Relaxed structures from a DFT study of Os on Zr's site in ZrO2 (P21/c)

They can include metastable forms and reference structures, such as a clean host or a free molecule. Learned potentials proposed many of the starting structures, and made any amorphous part.

A periodic cell (O96OsZr47, charge +1, net moment 3 μB), relaxed in r2SCAN:
144
Lattice="-4.2817 -10.4501 -5.2588 4.2817 -10.4501 5.2588 -11.1779 5.2251 5.2588" pbc="T T T"
Zr -3.382 -10.297 -3.737
O -4.95 -9.104 -2.78
O -4.494 -11.779 -2.452
O -4.477 -6.555 -2.507
O -2.625 -14.815 -1.806
O -7.778 -9.56 -1.827
O -2.633 -9.59 -1.81
O -2.598 -4.3 -1.843
Zr -6.064 -10.668 -1.51
Zr -6.047 -5.44 -1.515
Zr -3.815 -13.291 -1.089
Zr -8.963 -8.055 -1.101
Zr -3.813 -8.066 -1.119
O -2.094 -17.436 -0.817
O -7.255 -12.171 -0.793
O -2.08 -12.208 -0.813
O -12.395 -6.962 -0.806
O -7.239 -6.952 -0.806
O -2.098 -6.946 -0.818
O -0.278 -19.852 -0.224
O -5.394 -14.415 -0.106
O -0.228 -14.434 -0.113
O -10.531 -9.181 -0.12
O -5.385 -9.175 -0.123
O -0.266 -9.181 -0.123
O -10.562 -3.962 -0.115
O -0.242 -3.985 -0.11
O -5.362 -3.929 -0.137
O -4.918 -11.724 0.142
O -10.062 -6.496 0.114
O -4.914 -6.476 0.123
O -3.023 -3.451 0.742
O -3.063 -13.946 0.826
O -8.206 -8.726 0.813
O -3.066 -8.705 0.812
O -13.433 -3.495 0.808
O -8.214 -3.498 0.806
Zr -1.366 -18.076 1.113
Zr -1.343 -12.851 1.104
Zr -6.49 -12.843 1.113
Zr -11.629 -7.637 1.101
Zr -6.483 -7.611 1.108
Zr -1.356 -7.596 1.099
Zr -11.669 -2.403 1.098
Zr -6.489 -2.39 1.096
Zr -1.284 -2.362 1.127
Zr -4.259 -15.457 1.538
Zr 0.892 -15.469 1.525
Zr -9.398 -10.239 1.522
Zr -4.252 -10.227 1.527
Zr 0.817 -10.209 1.474
Zr -9.408 -5.01 1.526
Zr -4.238 -4.968 1.503
Zr 0.901 -5.009 1.528
Zr -4.248 0.212 1.527
O -2.525 -16.568 1.822
O -7.683 -11.341 1.831
O -2.507 -11.318 1.812
O -12.801 -6.109 1.824
O -7.682 -6.11 1.827
O -2.525 -6.074 1.804
O -7.681 -0.882 1.812
O -2.523 -0.882 1.825
O -5.834 -14.337 2.519
O -0.661 -14.315 2.52
O -10.976 -9.134 2.514
O -5.827 -9.108 2.518
O -0.65 -9.09 2.518
O -10.99 -3.885 2.51
O -5.827 -3.877 2.5
O -0.659 -3.862 2.52
O -5.829 1.342 2.51
O -5.363 -17.017 2.743
O -10.509 -11.847 2.732
O -0.173 -11.77 2.74
O -10.489 -6.587 2.748
O -10.518 -1.342 2.744
O -5.352 -1.341 2.738
O -5.349 -11.796 2.757
O -5.345 -6.557 2.757
O -0.216 -6.555 2.752
O -8.672 -14.795 3.415
O -3.497 -14.798 3.441
O -8.652 -9.581 3.449
O -3.492 -9.564 3.438
O 1.679 -9.562 3.434
O -8.655 -4.345 3.437
O -3.485 -4.307 3.409
O -8.653 0.878 3.439
Zr -6.933 -15.905 3.738
Zr -12.077 -10.692 3.726
Zr -6.932 -10.686 3.74
Zr -1.779 -10.672 3.739
Zr -12.086 -5.458 3.72
Zr -6.931 -5.447 3.733
Zr -1.785 -5.429 3.731
Zr -12.076 -0.22 3.735
Zr -6.932 -0.206 3.727
Zr 0.496 -13.255 4.134
Zr -9.854 -2.833 4.143
Zr -9.86 -13.321 4.161
Zr -4.695 -13.288 4.161
Zr -9.839 -8.07 4.15
Zr -4.688 -8.057 4.153
Zr 0.432 -8.016 4.177
Zr -4.695 -2.821 4.151
Zr -9.859 2.405 4.201
O -8.137 -12.208 4.443
O -2.964 -12.181 4.443
O 2.319 -12.018 4.392
O -2.968 -6.942 4.447
O -8.13 -1.733 4.443
O -8.121 -6.952 4.471
O -1.123 -9.178 5.139
O -6.262 -3.961 5.141
O -6.277 -9.181 5.151
O -10.959 -11.775 5.376
O -5.807 -11.727 5.381
O -0.62 -11.713 5.363
O -10.939 -6.494 5.372
O -5.792 -6.512 5.416
O -0.627 -6.504 5.376
O -10.941 -1.284 5.378
O -5.798 -1.268 5.368
O -10.788 3.775 5.565
O -9.092 -8.705 6.078
O -3.936 -8.723 6.062
O 1.204 -8.718 6.057
O -9.106 -3.514 6.058
O -3.937 -3.505 6.062
O -9.037 1.669 6.063
Zr -7.388 -2.384 6.332
Zr -7.357 -7.659 6.359
Zr -2.216 -7.63 6.365
Zr -5.12 -10.234 6.794
Zr -5.112 -5.009 6.776
O -8.558 -11.325 7.067
O -8.568 -6.078 7.09
O -3.425 -6.126 7.084
O -8.566 -0.906 7.086
O -6.684 -9.079 7.778
O -6.81 -3.932 7.766
O -6.321 -6.489 8.108
Os -7.89 -5.347 8.772

A periodic cell (O96OsZr47, net moment 2 μB), relaxed in r2SCAN:
144
Lattice="-4.2817 -10.4501 -5.2588 4.2817 -10.4501 5.2588 -11.1779 5.2251 5.2588" pbc="T T T"
Zr -3.393 -10.275 -3.742
O -4.958 -9.106 -2.746
O -4.497 -11.776 -2.462
O -4.473 -6.567 -2.509
O -2.627 -14.804 -1.812
O -7.785 -9.566 -1.816
O -2.63 -9.583 -1.811
O -2.611 -4.335 -1.834
Zr -6.064 -10.668 -1.509
Zr -6.04 -5.437 -1.522
Zr -3.821 -13.287 -1.099
Zr -8.964 -8.054 -1.101
Zr -3.814 -8.067 -1.11
O -2.095 -17.418 -0.81
O -7.255 -12.179 -0.797
O -2.088 -12.199 -0.813
O -12.389 -6.966 -0.813
O -7.237 -6.952 -0.808
O -2.091 -6.958 -0.814
O -0.271 -19.745 -0.148
O -5.396 -14.411 -0.112
O -0.238 -14.424 -0.118
O -10.532 -9.183 -0.12
O -5.39 -9.178 -0.112
O -0.256 -9.185 -0.119
O -10.553 -3.963 -0.117
O -0.237 -3.984 -0.114
O -5.368 -3.936 -0.131
O -4.922 -11.723 0.14
O -10.062 -6.495 0.116
O -4.911 -6.482 0.121
O -3.066 -13.942 0.82
O -8.21 -8.719 0.816
O -3.066 -8.71 0.818
O -13.4 -3.503 0.811
O -8.213 -3.496 0.81
O -3.033 -3.462 0.765
Zr -1.343 -18.095 1.104
Zr -6.493 -12.848 1.112
Zr -1.343 -12.849 1.105
Zr -11.637 -7.629 1.1
Zr -6.485 -7.611 1.108
Zr -1.348 -7.605 1.103
Zr -11.663 -2.4 1.097
Zr -6.483 -2.393 1.094
Zr -1.3 -2.343 1.096
Zr -4.246 -15.461 1.534
Zr 0.893 -15.469 1.523
Zr -9.402 -10.237 1.524
Zr -4.257 -10.229 1.532
Zr 0.845 -10.223 1.494
Zr -9.407 -5.008 1.527
Zr -4.241 -4.972 1.503
Zr 0.897 -5.001 1.526
Zr -4.251 0.218 1.527
O -2.517 -16.561 1.819
O -7.681 -11.337 1.824
O -2.52 -11.322 1.815
O -12.805 -6.105 1.822
O -7.68 -6.107 1.825
O -2.524 -6.081 1.804
O -7.678 -0.879 1.81
O -2.528 -0.871 1.826
O -5.829 -14.337 2.516
O -0.659 -14.318 2.512
O -10.978 -9.123 2.512
O -5.83 -9.105 2.519
O -0.656 -9.097 2.518
O -10.984 -3.883 2.512
O -5.828 -3.879 2.504
O -0.664 -3.863 2.513
O -5.831 1.346 2.511
O -5.358 -17.017 2.743
O -10.507 -11.823 2.74
O -0.192 -11.772 2.743
O -10.49 -6.581 2.748
O -10.51 -1.343 2.747
O -5.353 -1.342 2.741
O -5.353 -11.797 2.757
O -5.347 -6.56 2.756
O -0.211 -6.559 2.751
O -8.662 -14.795 3.424
O -3.494 -14.798 3.443
O -8.652 -9.578 3.441
O -3.498 -9.567 3.443
O 1.679 -9.545 3.446
O -8.653 -4.347 3.44
O -3.492 -4.32 3.418
O -8.655 0.881 3.439
Zr -6.932 -15.902 3.735
Zr -12.079 -10.686 3.729
Zr -6.937 -10.688 3.744
Zr -1.777 -10.671 3.739
Zr -12.087 -5.455 3.722
Zr -6.93 -5.45 3.736
Zr -1.781 -5.431 3.728
Zr -12.075 -0.224 3.735
Zr -6.936 -0.208 3.726
Zr 0.531 -13.242 4.135
Zr -9.85 -2.836 4.15
Zr -9.877 -13.33 4.168
Zr -4.692 -13.288 4.16
Zr -9.842 -8.07 4.151
Zr -4.694 -8.058 4.157
Zr 0.447 -8.029 4.172
Zr -4.696 -2.827 4.154
Zr -9.867 2.416 4.19
O -8.135 -12.201 4.448
O -2.964 -12.183 4.444
O 2.293 -12.104 4.397
O -2.967 -6.946 4.444
O -8.126 -1.734 4.442
O -8.12 -6.959 4.462
O -6.272 -9.187 5.15
O -1.123 -9.177 5.139
O -6.264 -3.962 5.14
O -10.95 -11.754 5.376
O -5.797 -11.728 5.382
O -0.623 -11.71 5.367
O -10.942 -6.497 5.373
O -5.794 -6.509 5.409
O -0.631 -6.497 5.376
O -10.938 -1.284 5.381
O -5.796 -1.27 5.371
O -10.79 3.805 5.542
O -9.091 -8.73 6.062
O -3.936 -8.719 6.065
O 1.197 -8.705 6.073
O -9.097 -3.514 6.063
O -3.942 -3.502 6.068
O -9.044 1.68 6.062
Zr -7.381 -2.384 6.346
Zr -7.373 -7.643 6.372
Zr -2.215 -7.622 6.362
Zr -5.122 -10.231 6.794
Zr -5.129 -5.008 6.789
O -8.553 -11.331 7.073
O -8.606 -6.139 7.085
O -3.421 -6.119 7.081
O -8.566 -0.9 7.086
O -6.69 -9.084 7.778
O -6.771 -3.89 7.77
O -6.301 -6.5 8.078
Os -7.878 -5.347 8.776

A periodic cell (O96OsZr47, charge -1, net moment 1 μB), relaxed in r2SCAN:
144
Lattice="-4.2817 -10.4501 -5.2588 4.2817 -10.4501 5.2588 -11.1779 5.2251 5.2588" pbc="T T T"
Zr -3.396 -10.265 -3.746
O -4.961 -9.109 -2.735
O -4.496 -11.775 -2.473
O -4.472 -6.575 -2.512
O -2.629 -14.798 -1.813
O -7.79 -9.57 -1.808
O -2.629 -9.582 -1.81
O -2.625 -4.361 -1.822
Zr -6.064 -10.669 -1.511
Zr -6.035 -5.434 -1.527
Zr -3.824 -13.283 -1.105
Zr -8.965 -8.053 -1.1
Zr -3.815 -8.068 -1.108
O -2.089 -17.413 -0.809
O -7.253 -12.183 -0.801
O -2.088 -12.193 -0.813
O -12.378 -6.971 -0.819
O -7.235 -6.955 -0.811
O -2.086 -6.97 -0.818
O -0.257 -19.692 -0.109
O -5.396 -14.404 -0.119
O -0.24 -14.416 -0.118
O -10.533 -9.184 -0.118
O -5.395 -9.179 -0.109
O -0.247 -9.184 -0.114
O -10.547 -3.963 -0.118
O -0.239 -3.977 -0.12
O -5.38 -3.944 -0.12
O -4.923 -11.72 0.135
O -10.059 -6.495 0.119
O -4.907 -6.486 0.116
O -3.068 -13.939 0.816
O -8.213 -8.713 0.82
O -3.072 -8.711 0.821
O -13.376 -3.512 0.811
O -8.217 -3.492 0.814
O -3.044 -3.471 0.791
Zr -1.333 -18.099 1.098
Zr -6.498 -12.851 1.11
Zr -1.339 -12.848 1.107
Zr -11.643 -7.625 1.099
Zr -6.484 -7.612 1.104
Zr -1.343 -7.61 1.104
Zr -11.659 -2.399 1.095
Zr -6.482 -2.395 1.096
Zr -1.316 -2.334 1.072
Zr -4.242 -15.462 1.529
Zr 0.896 -15.464 1.525
Zr -9.407 -10.234 1.529
Zr -4.259 -10.231 1.534
Zr 0.871 -10.221 1.53
Zr -9.408 -5.007 1.528
Zr -4.245 -4.98 1.507
Zr 0.896 -4.994 1.522
Zr -4.253 0.223 1.525
O -2.514 -16.551 1.815
O -7.679 -11.328 1.821
O -2.53 -11.329 1.816
O -12.806 -6.103 1.822
O -7.678 -6.104 1.82
O -2.523 -6.085 1.802
O -7.678 -0.874 1.807
O -2.535 -0.867 1.835
O -5.821 -14.334 2.513
O -0.665 -14.326 2.506
O -10.978 -9.111 2.514
O -5.832 -9.104 2.519
O -0.691 -9.103 2.508
O -10.981 -3.883 2.514
O -5.829 -3.881 2.509
O -0.668 -3.864 2.508
O -5.832 1.348 2.512
O -5.348 -17.019 2.747
O -10.503 -11.799 2.747
O -0.204 -11.782 2.74
O -5.347 -6.565 2.744
O -0.206 -6.566 2.745
O -10.505 -1.346 2.746
O -5.356 -1.344 2.746
O -5.357 -11.797 2.757
O -10.489 -6.574 2.753
O -8.648 -14.795 3.428
O -3.494 -14.8 3.447
O -8.652 -9.574 3.446
O -3.506 -9.578 3.449
O -8.651 -4.348 3.441
O -3.497 -4.335 3.429
O -8.658 0.883 3.438
O 1.622 -9.558 3.454
Zr -6.931 -15.901 3.728
Zr -12.08 -10.682 3.734
Zr -6.939 -10.688 3.746
Zr -1.774 -10.672 3.738
Zr -12.082 -5.452 3.729
Zr -6.926 -5.451 3.735
Zr -1.772 -5.436 3.726
Zr -12.076 -0.224 3.735
Zr -6.938 -0.208 3.727
Zr -9.884 -13.339 4.166
Zr -4.69 -13.288 4.158
Zr 0.544 -13.233 4.151
Zr -9.84 -8.062 4.16
Zr -4.694 -8.058 4.156
Zr 0.464 -8.06 4.159
Zr -9.845 -2.837 4.155
Zr -4.694 -2.833 4.159
Zr -9.876 2.43 4.168
O -8.132 -12.198 4.448
O -2.965 -12.186 4.444
O 2.236 -12.134 4.423
O -2.961 -6.959 4.432
O -8.123 -1.732 4.439
O -8.116 -6.96 4.458
O -6.269 -9.189 5.149
O -1.128 -9.179 5.143
O -6.267 -3.963 5.139
O -10.941 -11.739 5.377
O -5.793 -11.727 5.381
O -0.637 -11.711 5.376
O -10.94 -6.496 5.38
O -5.786 -6.503 5.375
O -0.638 -6.485 5.377
O -10.937 -1.279 5.378
O -5.792 -1.268 5.375
O -10.8 3.828 5.512
O -9.09 -8.724 6.073
O -3.94 -8.709 6.07
O 1.194 -8.696 6.088
O -9.088 -3.506 6.064
O -3.943 -3.492 6.071
O -9.05 1.692 6.063
Zr -7.357 -7.629 6.381
Zr -2.21 -7.614 6.359
Zr -7.372 -2.381 6.358
Zr -5.123 -10.228 6.794
Zr -5.146 -5.016 6.798
O -8.551 -11.333 7.072
O -8.574 -6.129 7.075
O -3.393 -6.096 7.064
O -8.562 -0.89 7.084
O -6.705 -9.101 7.778
O -6.734 -3.852 7.762
O -6.186 -6.542 8.004
Os -7.835 -5.357 8.783
